Relaxed structures from a DFT study of an adlayer of CO on Si-terminated TaSi2(10-12)

They can include metastable forms and reference structures, such as a clean host or a free molecule. Learned potentials proposed many of the starting structures, and made any amorphous part.

A slab (C15O15Si60Ta27), relaxed in rev-vdW-DF2 with the first 45 atoms held:
117
Lattice="14.3049 0 0 -4.6427 10.6756 0 0 0 25" pbc="T T F"
Si 10.787 1.638 6
Si 6.519 2.264 6.038
Si -0.298 5.197 6
Si 9.74 5.822 6.038
Si 2.923 8.755 6
Si -1.344 9.381 6.038
Si 13.721 0.529 6.488
Si 2.636 4.087 6.488
Si 5.857 7.646 6.488
Ta 8.317 0.564 6.88
Si 4.068 1.101 6.86
Ta 11.538 4.123 6.88
Si 7.289 4.66 6.86
Ta 0.454 7.681 6.88
Si 10.509 8.218 6.86
Ta 0.257 3.004 7.31
Ta 3.478 6.563 7.31
Ta 6.698 10.121 7.31
Ta 1.67 0.107 7.74
Ta 4.891 3.665 7.74
Ta 8.112 7.224 7.74
Si 9.069 3.049 7.759
Si -2.015 6.607 7.759
Si 1.205 10.166 7.759
Si 12.182 1.921 8.132
Si 1.098 5.48 8.132
Si 4.319 9.038 8.132
Si 6.761 2.045 8.581
Si 2.493 2.671 8.62
Si 9.981 5.604 8.581
Si 5.714 6.229 8.62
Si -1.103 9.162 8.581
Si 8.935 9.788 8.62
Si 9.695 0.936 9.069
Si -1.389 4.494 9.069
Si 1.831 8.053 9.069
Si 0.042 1.508 9.442
Si 3.263 5.067 9.442
Si 6.483 8.625 9.442
Ta 4.291 0.971 9.461
Ta 7.512 4.53 9.461
Ta 10.733 8.088 9.461
Ta 10.536 3.411 9.891
Ta -0.548 6.97 9.891
Ta 2.672 10.528 9.891
Ta 11.943 0.502 10.323
Si 5.053 3.465 10.338
Ta 0.863 4.078 10.294
Si 8.273 7.011 10.318
Ta 4.086 7.634 10.323
Si -2.813 10.573 10.334
Si 8.174 2.321 10.703
Si 11.396 5.859 10.698
Si 0.298 9.431 10.716
Si 12.784 2.998 11.079
Si 1.717 6.633 11.123
Si 2.695 2.42 11.171
Si 5.93 5.964 11.15
Si 9.111 9.495 11.166
Si 4.916 10.183 11.21
Si 5.698 1.33 11.637
Si 8.904 4.892 11.633
Si -2.139 8.432 11.647
Si 10.436 1.871 12.103
Si -0.707 5.447 12.125
Si 2.517 8.985 12.11
Ta 0.299 1.406 12.211
Ta 3.509 4.987 12.218
Ta 6.703 8.513 12.158
Ta 3.319 0.204 12.52
Ta 6.539 3.781 12.548
Ta 9.759 7.293 12.512
Si 12.318 0.317 12.944
Ta 7.917 0.874 12.872
Si 1.099 3.887 12.874
Ta 11.123 4.448 12.915
Si 4.385 7.44 12.908
Ta 0.089 7.964 12.893
Si 7.326 6.183 13.135
Si 4.163 2.657 13.224
Si -3.73 9.742 13.184
Si 8.888 3.212 13.448
Si -1.243 3.032 13.483
Si 1.026 10.399 13.504
Si -2.225 6.824 13.63
Si 1.639 6.121 13.667
Si 5.068 9.975 13.815
C 0.94 1.686 14.192
C 4.202 5.362 14.159
C 7.084 8.486 14.21
C 11.084 0.491 14.526
C 9.383 6.866 14.518
C 6.708 3.82 14.642
C 4.081 8.515 14.615
C -1.419 10.612 14.587
C 0.396 8.25 14.941
C 8.056 0.964 14.967
C 11.072 4.313 15.031
C 10.122 9.608 14.974
C 4.057 2.611 15.075
O 1.134 1.831 15.338
O 4.469 5.481 15.298
C 1.484 5.431 15.399
O 7.187 8.489 15.376
O 11.287 1.131 15.522
C -2.17 7.007 15.476
O 3.537 8.224 15.636
O 9.256 6.651 15.659
O -1.466 10.483 15.745
O 6.801 3.851 15.802
O 8.128 0.987 16.123
O 0.543 8.364 16.089
O 9.871 9.465 16.087
O 4.017 2.516 16.217
O 11.027 4.212 16.181
O 1.462 5.115 16.503
O -2.041 7.175 16.605

A slab (C15O15Si60Ta27), relaxed in rev-vdW-DF2 with the first 45 atoms held:
117
Lattice="14.3049 0 0 -4.6427 10.6756 0 0 0 25" pbc="T T F"
Si 10.787 1.638 6
Si 6.519 2.264 6.038
Si -0.298 5.197 6
Si 9.74 5.822 6.038
Si 2.923 8.755 6
Si -1.344 9.381 6.038
Si 13.721 0.529 6.488
Si 2.636 4.087 6.488
Si 5.857 7.646 6.488
Ta 8.317 0.564 6.88
Si 4.068 1.101 6.86
Ta 11.538 4.123 6.88
Si 7.289 4.66 6.86
Ta 0.454 7.681 6.88
Si 10.509 8.218 6.86
Ta 0.257 3.004 7.31
Ta 3.478 6.563 7.31
Ta 6.698 10.121 7.31
Ta 1.67 0.107 7.74
Ta 4.891 3.665 7.74
Ta 8.112 7.224 7.74
Si 9.069 3.049 7.759
Si -2.015 6.607 7.759
Si 1.205 10.166 7.759
Si 12.182 1.921 8.132
Si 1.098 5.48 8.132
Si 4.319 9.038 8.132
Si 6.761 2.045 8.581
Si 2.493 2.671 8.62
Si 9.981 5.604 8.581
Si 5.714 6.229 8.62
Si -1.103 9.162 8.581
Si 8.935 9.788 8.62
Si 9.695 0.936 9.069
Si -1.389 4.494 9.069
Si 1.831 8.053 9.069
Si 0.042 1.508 9.442
Si 3.263 5.067 9.442
Si 6.483 8.625 9.442
Ta 4.291 0.971 9.461
Ta 7.512 4.53 9.461
Ta 10.733 8.088 9.461
Ta 10.536 3.411 9.891
Ta -0.548 6.97 9.891
Ta 2.672 10.528 9.891
Ta 11.942 0.516 10.318
Si 5.057 3.47 10.338
Ta 0.857 4.075 10.307
Si 8.275 7.013 10.322
Ta 4.083 7.628 10.31
Si -2.81 10.571 10.33
Si 8.17 2.318 10.708
Si 11.396 5.867 10.688
Si 0.305 9.43 10.714
Si 12.774 3.021 11.135
Si 1.714 6.629 11.121
Si 4.916 10.164 11.137
Si 2.69 2.419 11.185
Si 5.938 5.969 11.154
Si 9.114 9.517 11.186
Si 5.703 1.329 11.629
Si 8.896 4.904 11.637
Si -2.139 8.433 11.647
Si 10.421 1.882 12.128
Si -0.724 5.458 12.106
Si 2.528 9.006 12.127
Ta 0.306 1.4 12.153
Ta 3.507 4.994 12.214
Ta 6.724 8.524 12.169
Ta 3.32 0.205 12.517
Ta 6.526 3.782 12.549
Ta 9.767 7.296 12.51
Ta 7.921 0.89 12.897
Si 1.058 3.903 12.896
Ta 11.129 4.446 12.882
Si 4.408 7.472 12.897
Ta 0.095 7.981 12.894
Si 12.214 0.351 12.97
Si 4.159 2.66 13.226
Si 7.319 6.184 13.158
Si -3.719 9.75 13.178
Si 8.883 3.254 13.467
Si 1.025 10.431 13.521
Si 13.023 2.942 13.643
Si -2.22 6.822 13.63
Si 5.113 10.001 13.635
Si 1.657 6.144 13.662
C 0.916 1.671 14.139
C 4.2 5.4 14.153
C 7.152 8.578 14.23
C 9.394 6.861 14.517
C 6.65 3.781 14.646
C -1.402 10.638 14.587
C 4.223 8.611 14.67
C 12.399 1.495 14.775
C 0.421 8.266 14.939
C 8.105 0.982 14.999
C 11.129 4.269 14.975
C -4.117 9.594 14.982
C 3.962 2.658 15.071
O 1.12 1.79 15.29
O 4.468 5.523 15.292
C 1.489 5.434 15.386
O 7.249 8.613 15.393
C -2.155 7.003 15.473
O 9.267 6.642 15.657
O 3.759 8.327 15.718
O -1.436 10.515 15.747
O 6.722 3.79 15.807
O 12.277 1.11 15.883
O 11.112 4.136 16.127
O 0.588 8.374 16.086
O 9.948 9.44 16.096
O 8.182 1.003 16.153
O 3.881 2.605 16.213
O 1.463 5.099 16.484
O -2.024 7.174 16.603

A slab (C15O15Si60Ta27), relaxed in rev-vdW-DF2 with the first 45 atoms held:
117
Lattice="14.3049 0 0 -4.6427 10.6756 0 0 0 25" pbc="T T F"
Si 10.787 1.638 6
Si 6.519 2.264 6.038
Si -0.298 5.197 6
Si 9.74 5.822 6.038
Si 2.923 8.755 6
Si -1.344 9.381 6.038
Si 13.721 0.529 6.488
Si 2.636 4.087 6.488
Si 5.857 7.646 6.488
Ta 8.317 0.564 6.88
Si 4.068 1.101 6.86
Ta 11.538 4.123 6.88
Si 7.289 4.66 6.86
Ta 0.454 7.681 6.88
Si 10.509 8.218 6.86
Ta 0.257 3.004 7.31
Ta 3.478 6.563 7.31
Ta 6.698 10.121 7.31
Ta 1.67 0.107 7.74
Ta 4.891 3.665 7.74
Ta 8.112 7.224 7.74
Si 9.069 3.049 7.759
Si -2.015 6.607 7.759
Si 1.205 10.166 7.759
Si 12.182 1.921 8.132
Si 1.098 5.48 8.132
Si 4.319 9.038 8.132
Si 6.761 2.045 8.581
Si 2.493 2.671 8.62
Si 9.981 5.604 8.581
Si 5.714 6.229 8.62
Si -1.103 9.162 8.581
Si 8.935 9.788 8.62
Si 9.695 0.936 9.069
Si -1.389 4.494 9.069
Si 1.831 8.053 9.069
Si 0.042 1.508 9.442
Si 3.263 5.067 9.442
Si 6.483 8.625 9.442
Ta 4.291 0.971 9.461
Ta 7.512 4.53 9.461
Ta 10.733 8.088 9.461
Ta 10.536 3.411 9.891
Ta -0.548 6.97 9.891
Ta 2.672 10.528 9.891
Ta 11.942 0.515 10.317
Si 5.058 3.47 10.338
Ta 0.857 4.074 10.305
Si 8.275 7.014 10.322
Ta 4.083 7.627 10.31
Si -2.81 10.57 10.33
Si 8.171 2.318 10.707
Si 11.396 5.867 10.688
Si 0.305 9.43 10.714
Si 12.774 3.017 11.135
Si 1.714 6.626 11.12
Si 4.916 10.163 11.136
Si 2.691 2.419 11.182
Si 5.939 5.969 11.154
Si 9.115 9.517 11.186
Si 5.701 1.331 11.632
Si 8.896 4.906 11.636
Si -2.14 8.433 11.647
Si 10.423 1.877 12.127
Si -0.725 5.458 12.107
Si 2.531 9.002 12.126
Ta 0.31 1.399 12.152
Ta 3.508 4.991 12.217
Ta 6.728 8.525 12.168
Ta 3.321 0.204 12.516
Ta 6.527 3.784 12.548
Ta 9.77 7.297 12.512
Ta 7.921 0.887 12.895
Si 1.058 3.905 12.893
Ta 11.128 4.439 12.879
Si 4.412 7.471 12.899
Ta 0.095 7.978 12.894
Si 12.214 0.354 12.971
Si 4.161 2.66 13.227
Si 7.318 6.188 13.158
Si -3.718 9.751 13.181
Si 8.882 3.248 13.456
Si 1.027 10.423 13.517
Si -1.276 2.946 13.644
Si -2.22 6.816 13.631
Si 5.118 10.005 13.636
Si 1.663 6.149 13.663
C 0.945 1.68 14.13
C 4.197 5.39 14.159
C 7.17 8.595 14.226
C 9.401 6.864 14.521
C 6.675 3.811 14.643
C -1.389 10.632 14.586
C 4.234 8.612 14.674
C 12.443 1.49 14.782
C 0.417 8.25 14.942
C 8.09 0.979 14.998
C 11.089 4.232 14.967
C -4.086 9.592 14.992
C 4.024 2.634 15.078
O 1.16 1.807 15.279
O 4.463 5.511 15.298
C 1.475 5.395 15.366
O 7.273 8.636 15.388
C -2.136 6.926 15.479
O 9.275 6.646 15.661
O 3.776 8.327 15.724
O -1.417 10.506 15.746
O 6.762 3.833 15.803
O 12.373 1.088 15.889
O 11.055 4.08 16.117
O 0.583 8.349 16.089
O 9.995 9.428 16.107
O 8.159 1 16.152
O 3.98 2.562 16.221
O 1.449 5.025 16.453
O -1.988 7.047 16.613

A slab (C15O15Si60Ta27), relaxed in rev-vdW-DF2 with the first 45 atoms held:
117
Lattice="14.3049 0 0 -4.6427 10.6756 0 0 0 25" pbc="T T F"
Si 10.787 1.638 6
Si 6.519 2.264 6.038
Si -0.298 5.197 6
Si 9.74 5.822 6.038
Si 2.923 8.755 6
Si -1.344 9.381 6.038
Si 13.721 0.529 6.488
Si 2.636 4.087 6.488
Si 5.857 7.646 6.488
Ta 8.317 0.564 6.88
Si 4.068 1.101 6.86
Ta 11.538 4.123 6.88
Si 7.289 4.66 6.86
Ta 0.454 7.681 6.88
Si 10.509 8.218 6.86
Ta 0.257 3.004 7.31
Ta 3.478 6.563 7.31
Ta 6.698 10.121 7.31
Ta 1.67 0.107 7.74
Ta 4.891 3.665 7.74
Ta 8.112 7.224 7.74
Si 9.069 3.049 7.759
Si -2.015 6.607 7.759
Si 1.205 10.166 7.759
Si 12.182 1.921 8.132
Si 1.098 5.48 8.132
Si 4.319 9.038 8.132
Si 6.761 2.045 8.581
Si 2.493 2.671 8.62
Si 9.981 5.604 8.581
Si 5.714 6.229 8.62
Si -1.103 9.162 8.581
Si 8.935 9.788 8.62
Si 9.695 0.936 9.069
Si -1.389 4.494 9.069
Si 1.831 8.053 9.069
Si 0.042 1.508 9.442
Si 3.263 5.067 9.442
Si 6.483 8.625 9.442
Ta 4.291 0.971 9.461
Ta 7.512 4.53 9.461
Ta 10.733 8.088 9.461
Ta 10.536 3.411 9.891
Ta -0.548 6.97 9.891
Ta 2.672 10.528 9.891
Ta 11.942 0.502 10.323
Si 5.052 3.465 10.339
Ta 0.863 4.077 10.294
Si 8.272 7.01 10.318
Ta 4.085 7.635 10.322
Si -2.814 10.572 10.333
Si 8.173 2.321 10.704
Si 11.396 5.859 10.698
Si 0.297 9.431 10.716
Si 12.783 2.998 11.077
Si 1.716 6.633 11.123
Si 2.694 2.419 11.172
Si 5.928 5.964 11.15
Si 9.109 9.494 11.166
Si 4.915 10.183 11.21
Si 5.698 1.328 11.636
Si 8.903 4.89 11.633
Si -2.141 8.432 11.648
Si 10.433 1.873 12.105
Si -0.705 5.446 12.127
Si 2.514 8.987 12.11
Ta 0.295 1.405 12.21
Ta 3.506 4.989 12.216
Ta 6.7 8.512 12.158
Ta 3.317 0.204 12.521
Ta 6.536 3.778 12.549
Ta 9.756 7.291 12.511
Si 12.314 0.316 12.944
Ta 7.916 0.875 12.873
Si 1.102 3.884 12.875
Ta 11.122 4.449 12.916
Si 4.381 7.443 12.907
Ta 0.087 7.965 12.893
Si 7.324 6.179 13.136
Si 4.158 2.657 13.223
Si -3.733 9.74 13.182
Si -1.244 3.035 13.479
Si 8.886 3.215 13.455
Si 1.023 10.401 13.507
Si -2.227 6.825 13.629
Si 1.638 6.124 13.667
Si 5.068 9.975 13.815
C 0.912 1.672 14.2
C 4.197 5.369 14.158
C 7.07 8.475 14.212
C 11.084 0.488 14.529
C 9.374 6.859 14.514
C 6.679 3.788 14.645
C 4.074 8.52 14.613
C -1.428 10.614 14.588
C 0.389 8.246 14.943
C 8.059 0.959 14.968
C 11.082 4.318 15.032
C 10.106 9.599 14.967
C 3.992 2.629 15.069
O 1.091 1.808 15.348
O 4.464 5.49 15.296
C 1.462 5.402 15.384
O 7.169 8.473 15.379
O 11.289 1.127 15.525
C -2.189 7.031 15.473
O 3.524 8.231 15.631
O 9.244 6.641 15.655
O -1.479 10.485 15.745
O 6.757 3.804 15.806
O 8.132 0.977 16.124
O 0.532 8.357 16.091
O 9.844 9.457 16.078
O 3.914 2.547 16.211
O 11.043 4.22 16.183
O 1.429 5.061 16.48
O -2.075 7.214 16.602

A slab (C18O18Si60Ta27), relaxed in rev-vdW-DF2 with the first 45 atoms held:
123
Lattice="14.3049 0 0 -4.6427 10.6756 0 0 0 25" pbc="T T F"
Si 10.787 1.638 6
Si 6.519 2.264 6.038
Si -0.298 5.197 6
Si 9.74 5.822 6.038
Si 2.923 8.755 6
Si -1.344 9.381 6.038
Si 13.721 0.529 6.488
Si 2.636 4.087 6.488
Si 5.857 7.646 6.488
Ta 8.317 0.564 6.88
Si 4.068 1.101 6.86
Ta 11.538 4.123 6.88
Si 7.289 4.66 6.86
Ta 0.454 7.681 6.88
Si 10.509 8.218 6.86
Ta 0.257 3.004 7.31
Ta 3.478 6.563 7.31
Ta 6.698 10.121 7.31
Ta 1.67 0.107 7.74
Ta 4.891 3.665 7.74
Ta 8.112 7.224 7.74
Si 9.069 3.049 7.759
Si -2.015 6.607 7.759
Si 1.205 10.166 7.759
Si 12.182 1.921 8.132
Si 1.098 5.48 8.132
Si 4.319 9.038 8.132
Si 6.761 2.045 8.581
Si 2.493 2.671 8.62
Si 9.981 5.604 8.581
Si 5.714 6.229 8.62
Si -1.103 9.162 8.581
Si 8.935 9.788 8.62
Si 9.695 0.936 9.069
Si -1.389 4.494 9.069
Si 1.831 8.053 9.069
Si 0.042 1.508 9.442
Si 3.263 5.067 9.442
Si 6.483 8.625 9.442
Ta 4.291 0.971 9.461
Ta 7.512 4.53 9.461
Ta 10.733 8.088 9.461
Ta 10.536 3.411 9.891
Ta -0.548 6.97 9.891
Ta 2.672 10.528 9.891
Ta 11.945 0.511 10.295
Si 5.035 3.462 10.338
Ta 0.869 4.067 10.299
Si 8.257 7.013 10.329
Ta 4.08 7.623 10.291
Si -2.829 10.564 10.335
Si 8.163 2.29 10.725
Si 11.385 5.855 10.684
Si 0.28 9.413 10.703
Si 2.694 2.388 11.149
Si 12.795 3.047 11.109
Si 5.91 5.95 11.15
Si 1.706 6.611 11.113
Si 4.934 10.161 11.097
Si 9.13 9.522 11.155
Si 5.762 1.312 11.626
Si 8.951 4.885 11.633
Si -2.119 8.414 11.661
Si 10.361 1.873 12.084
Si -0.729 5.442 12.099
Si 2.494 8.981 12.08
Ta 0.26 1.407 12.223
Ta 3.454 4.973 12.233
Ta 6.696 8.548 12.223
Ta 3.301 0.2 12.537
Ta 6.522 3.779 12.543
Ta 9.73 7.337 12.516
Si 12.186 0.312 12.839
Si 1.106 3.801 12.838
Si 4.362 7.354 12.821
Ta 11.18 4.404 12.882
Ta 0.143 7.996 12.999
Ta 8.024 0.903 13.067
Si 4.146 2.653 13.206
Si 7.376 6.224 13.193
Si -3.718 9.771 13.218
Si -2.294 6.795 13.502
Si 0.964 10.464 13.505
Si 8.857 3.364 13.643
Si 1.501 5.974 13.63
Si 4.728 9.507 13.624
Si 12.658 2.504 13.651
C 0.86 1.787 14.185
C 3.952 5.445 14.21
C 7.315 9.017 14.168
C 3.356 0.04 14.622
C 6.3 3.711 14.594
C 9.711 7.126 14.586
C 9.184 1.013 14.766
C -1.224 7.601 14.844
C 1.111 8.32 14.797
C 6.734 0.699 14.852
C 11.572 4.667 14.915
C 3.78 2.728 15.032
C 7.043 6.332 15.013
C -3.917 9.777 15.075
O 1.104 1.917 15.331
C 1.162 5.281 15.341
O 7.58 9.185 15.307
C 12.562 1.81 15.387
O 4.152 5.615 15.362
C 4.6 8.825 15.362
C 8.924 3.762 15.476
O 9.735 7.004 15.748
O 9.744 1.039 15.797
O 6.242 3.668 15.759
O -1.227 10.626 15.783
O 1.581 8.422 15.861
O 6.578 0.793 16.033
O -1.278 7.67 16.038
O 11.814 4.765 16.051
O 6.86 6.375 16.145
O 3.6 2.739 16.162
O -3.996 9.704 16.214
O 0.899 4.975 16.416
O 12.644 1.473 16.48
O 4.621 8.476 16.454
O 9.108 4.042 16.573

A slab (C18O18Si60Ta27), relaxed in rev-vdW-DF2 with the first 45 atoms held:
123
Lattice="14.3049 0 0 -4.6427 10.6756 0 0 0 25" pbc="T T F"
Si 10.787 1.638 6
Si 6.519 2.264 6.038
Si -0.298 5.197 6
Si 9.74 5.822 6.038
Si 2.923 8.755 6
Si -1.344 9.381 6.038
Si 13.721 0.529 6.488
Si 2.636 4.087 6.488
Si 5.857 7.646 6.488
Ta 8.317 0.564 6.88
Si 4.068 1.101 6.86
Ta 11.538 4.123 6.88
Si 7.289 4.66 6.86
Ta 0.454 7.681 6.88
Si 10.509 8.218 6.86
Ta 0.257 3.004 7.31
Ta 3.478 6.563 7.31
Ta 6.698 10.121 7.31
Ta 1.67 0.107 7.74
Ta 4.891 3.665 7.74
Ta 8.112 7.224 7.74
Si 9.069 3.049 7.759
Si -2.015 6.607 7.759
Si 1.205 10.166 7.759
Si 12.182 1.921 8.132
Si 1.098 5.48 8.132
Si 4.319 9.038 8.132
Si 6.761 2.045 8.581
Si 2.493 2.671 8.62
Si 9.981 5.604 8.581
Si 5.714 6.229 8.62
Si -1.103 9.162 8.581
Si 8.935 9.788 8.62
Si 9.695 0.936 9.069
Si -1.389 4.494 9.069
Si 1.831 8.053 9.069
Si 0.042 1.508 9.442
Si 3.263 5.067 9.442
Si 6.483 8.625 9.442
Ta 4.291 0.971 9.461
Ta 7.512 4.53 9.461
Ta 10.733 8.088 9.461
Ta 10.536 3.411 9.891
Ta -0.548 6.97 9.891
Ta 2.672 10.528 9.891
Si 5.054 3.441 10.323
Ta 0.864 4.064 10.311
Si 8.259 7 10.319
Ta 4.086 7.641 10.333
Si -2.789 10.609 10.34
Ta 11.952 0.528 10.356
Si 8.183 2.307 10.685
Si 11.378 5.874 10.681
Si 0.322 9.421 10.702
Si 1.706 6.603 11.096
Si 9.14 9.49 11.102
Si 2.715 2.392 11.16
Si 12.774 3.05 11.206
Si 5.895 5.966 11.177
Si 4.93 10.201 11.201
Si 5.659 1.336 11.636
Si 8.932 4.872 11.643
Si -2.157 8.482 11.607
Si -0.688 5.405 12.045
Ta 6.738 8.475 12.098
Si 2.519 8.999 12.126
Ta 0.304 1.421 12.175
Ta 3.486 4.974 12.223
Si 10.46 1.81 12.323
Ta 6.527 3.73 12.498
Ta 9.747 7.327 12.498
Ta 3.321 0.208 12.608
Ta 7.857 0.888 12.848
Ta 11.156 4.437 12.846
Si 12.477 0.181 12.927
Si 1.19 3.961 12.897
Ta 0.048 7.959 12.865
Si 4.294 7.425 12.991
Si 4.087 2.619 13.167
Si 7.335 6.189 13.176
Si -3.739 9.769 13.21
Si -2.216 6.785 13.354
Si 8.862 3.238 13.566
Si 1.944 6.522 13.642
Si 1.005 10.31 13.611
Si 5.119 10.037 13.684
Si 12.922 2.788 13.868
C 11.038 0.709 13.998
C 0.967 1.739 14.124
C 7.325 8.744 14.069
C 4.057 4.917 14.234
C -0.086 4.101 14.425
C 6.206 3.191 14.491
C 9.656 7.082 14.569
C 3.336 0.291 14.695
C 4.535 8.521 14.71
C 8.098 0.818 14.915
C 11.423 4.775 14.886
C -0.541 7.883 14.877
C 6.956 6.024 14.99
C -3.927 9.741 15.069
O 7.505 8.853 15.23
O 11.064 1.27 15.27
O 1.178 1.859 15.273
C 8.916 3.511 15.414
O 0.079 4.773 15.415
O 4.161 4.942 15.399
C 1.192 9.951 15.439
C 12.236 2.029 15.515
O 6.084 2.943 15.627
C 1.995 6.429 15.56
O 9.617 6.961 15.727
O 4.454 8.171 15.848
O 3.327 0.345 15.858
O 11.586 4.97 16.019
O -0.837 7.84 16.004
O 8.209 0.751 16.074
O 6.721 5.84 16.098
O -3.99 9.624 16.205
O 9.032 3.73 16.532
O 12.572 2.248 16.641
O 1.359 9.746 16.551
O 1.889 6.687 16.668

A slab (C18O18Si60Ta27), relaxed in rev-vdW-DF2 with the first 45 atoms held:
123
Lattice="14.3049 0 0 -4.6427 10.6756 0 0 0 25" pbc="T T F"
Si 10.787 1.638 6
Si 6.519 2.264 6.038
Si -0.298 5.197 6
Si 9.74 5.822 6.038
Si 2.923 8.755 6
Si -1.344 9.381 6.038
Si 13.721 0.529 6.488
Si 2.636 4.087 6.488
Si 5.857 7.646 6.488
Ta 8.317 0.564 6.88
Si 4.068 1.101 6.86
Ta 11.538 4.123 6.88
Si 7.289 4.66 6.86
Ta 0.454 7.681 6.88
Si 10.509 8.218 6.86
Ta 0.257 3.004 7.31
Ta 3.478 6.563 7.31
Ta 6.698 10.121 7.31
Ta 1.67 0.107 7.74
Ta 4.891 3.665 7.74
Ta 8.112 7.224 7.74
Si 9.069 3.049 7.759
Si -2.015 6.607 7.759
Si 1.205 10.166 7.759
Si 12.182 1.921 8.132
Si 1.098 5.48 8.132
Si 4.319 9.038 8.132
Si 6.761 2.045 8.581
Si 2.493 2.671 8.62
Si 9.981 5.604 8.581
Si 5.714 6.229 8.62
Si -1.103 9.162 8.581
Si 8.935 9.788 8.62
Si 9.695 0.936 9.069
Si -1.389 4.494 9.069
Si 1.831 8.053 9.069
Si 0.042 1.508 9.442
Si 3.263 5.067 9.442
Si 6.483 8.625 9.442
Ta 4.291 0.971 9.461
Ta 7.512 4.53 9.461
Ta 10.733 8.088 9.461
Ta 10.536 3.411 9.891
Ta -0.548 6.97 9.891
Ta 2.672 10.528 9.891
Ta 11.947 0.51 10.296
Si 5.032 3.458 10.334
Ta 0.863 4.069 10.296
Si 8.253 7.016 10.334
Ta 4.084 7.627 10.296
Si -2.831 10.575 10.334
Si 8.152 2.287 10.707
Si 11.373 5.846 10.707
Si 0.288 9.404 10.707
Si 12.793 3.042 11.11
Si 1.709 6.6 11.11
Si 4.93 10.159 11.109
Si 2.699 2.402 11.151
Si 5.92 5.961 11.152
Si 9.14 9.519 11.152
Si 5.751 1.308 11.637
Si 8.972 4.867 11.637
Si -2.112 8.425 11.637
Si 10.346 1.884 12.08
Si -0.738 5.443 12.08
Si 2.483 9.001 12.08
Ta 0.261 1.423 12.229
Ta 3.482 4.981 12.229
Ta 6.703 8.54 12.229
Ta 3.293 0.218 12.532
Ta 6.513 3.777 12.533
Ta 9.734 7.335 12.532
Si 12.188 0.283 12.83
Si 1.104 3.841 12.83
Si 4.324 7.399 12.831
Ta 8.003 0.868 13.02
Ta 11.224 4.426 13.021
Ta 0.14 7.985 13.021
Si 4.154 2.666 13.22
Si 7.375 6.225 13.22
Si -3.709 9.784 13.22
Si 8.803 3.321 13.508
Si -2.281 6.879 13.508
Si 0.94 10.438 13.508
Si 12.633 2.424 13.661
Si 1.55 5.984 13.66
Si 4.77 9.542 13.66
C 0.886 1.892 14.168
C 4.108 5.449 14.168
C 7.328 9.009 14.168
C 3.341 0.116 14.618
C 6.562 3.674 14.618
C 9.783 7.233 14.618
C 6.658 0.627 14.844
C 9.008 1.167 14.801
C 9.878 4.186 14.844
C 12.229 4.726 14.801
C -1.205 7.744 14.844
C 1.144 8.285 14.801
C 3.928 2.78 15.07
C 7.15 6.339 15.071
C -3.935 9.898 15.07
O 1.168 2.065 15.304
O 4.39 5.623 15.304
O 7.61 9.183 15.304
C 12.529 1.78 15.415
C 1.445 5.339 15.414
C 4.664 8.896 15.413
O 3.4 0.057 15.78
O 6.621 3.615 15.78
O 9.842 7.174 15.78
O 9.487 1.271 15.862
O -1.597 4.83 15.862
O 1.623 8.39 15.862
O 6.542 0.737 16.029
O 9.763 4.297 16.029
O -1.321 7.855 16.029
O 3.841 2.814 16.21
O 7.063 6.373 16.21
O -4.022 9.931 16.209
O 12.539 1.461 16.515
O 1.456 5.02 16.515
O 4.673 8.573 16.512
